Relaxed crystal structures

ScZrPd2 (Fm-3m), relaxed in r2SCAN:
{"group": "Fm-3m", "cell": {"a": 6.638}, "sites": [["Pd", "8c", 0.25, 0.25, 0.25], ["Zr", "4a", 0, 0, 0], ["Sc", "4b", 0.5, 0.5, 0.5]]}

ZrNb3 (Fm-3m), relaxed in r2SCAN:
{"group": "Fm-3m", "cell": {"a": 6.729}, "sites": [["Nb", "8c", 0.25, 0.25, 0.25], ["Zr", "4a", 0, 0, 0], ["Nb", "4b", 0.5, 0.5, 0.5]]}

ZrPd2Zn (Fm-3m), relaxed in r2SCAN:
{"group": "Fm-3m", "cell": {"a": 6.389}, "sites": [["Pd", "8c", 0.25, 0.25, 0.25], ["Zr", "4a", 0, 0, 0], ["Zn", "4b", 0.5, 0.5, 0.5]]}
